Relaxed point defects in Al2GaSe3 (P-3)

Each is one defect in a periodic cell, named by the atoms that it adds and removes. Nearby atoms may have rearranged, and its site needn't be the most stable one. Unless it was free, the lattice is the bulk crystal's, which may come from another functional.

One Se vacancy (Al24Ga12Se35), relaxed in r2SCAN+D4:
71
Lattice="-9.7835 -5.6485 0 19.567 0 0 9.7835 5.6485 16.3653" pbc="T T T"
Se -4.416 -3.817 1.697
Se 8.75 -3.83 1.722
Se 2.157 -3.646 1.729
Se 11.991 -2.007 1.734
Se -1.016 -1.87 1.704
Se 5.358 -1.835 1.715
Se 8.717 0.012 1.712
Se 15.212 0.028 1.661
Al -3.272 -1.891 2.673
Al 9.803 -1.903 2.727
Al 3.103 -1.557 2.716
Al 0.199 -0.025 2.815
Al 6.525 0 2.811
Al 13.026 0.013 2.764
Ga -6.641 -4.097 2.921
Ga 6.492 -3.751 2.916
Ga 0.014 -3.757 2.965
Ga -3.244 -1.912 5.152
Ga 9.786 -1.888 5.216
Ga 3.241 -1.822 5.206
Al 13.017 0.009 5.305
Al 6.527 -3.744 5.402
Al 0.075 -0.01 5.382
Al 6.521 0 5.368
Al 3.247 1.814 5.435
Al 0 -3.764 5.456
Se 14.142 -1.892 6.36
Se 17.407 -0.023 6.373
Se 14.107 1.907 6.398
Se 1.111 -1.89 6.524
Se 7.632 -1.882 6.476
Se 4.367 -0.026 6.534
Se 10.871 -0.025 6.476
Se 7.588 1.906 6.477
Se 20.643 1.902 6.508
Se -1.067 -1.897 9.898
Se 5.454 -1.896 9.898
Se 11.976 -1.897 9.897
Se 2.179 0.025 9.895
Se 8.7 0.026 9.915
Se 15.224 0.025 9.885
Se 5.413 1.876 9.898
Se 11.936 1.876 9.898
Se 18.459 1.877 9.897
Al 13.045 3.768 10.924
Al 19.57 3.764 10.932
Al 26.089 3.769 10.92
Al 0.002 0.002 11.01
Al 6.517 0.002 11.02
Al 13.048 0.001 11.007
Ga 3.261 1.883 11.161
Ga 9.788 1.89 11.17
Ga 16.305 1.882 11.157
Ga 13.044 3.771 13.414
Ga 19.569 3.765 13.425
Ga 26.089 3.768 13.41
Al 6.517 0.001 13.576
Al 13.046 0.002 13.56
Al 19.569 0.002 13.562
Al 16.305 1.884 13.647
Al 9.787 1.888 13.662
Al 22.827 1.884 13.651
Se 4.335 -0.022 14.689
Se 10.872 -0.022 14.683
Se 17.389 -0.022 14.673
Se 7.59 1.903 14.68
Se 14.113 1.901 14.674
Se 20.639 1.893 14.687
Se 10.897 3.783 14.686
Se 17.414 3.772 14.683
Se 23.938 3.776 14.674
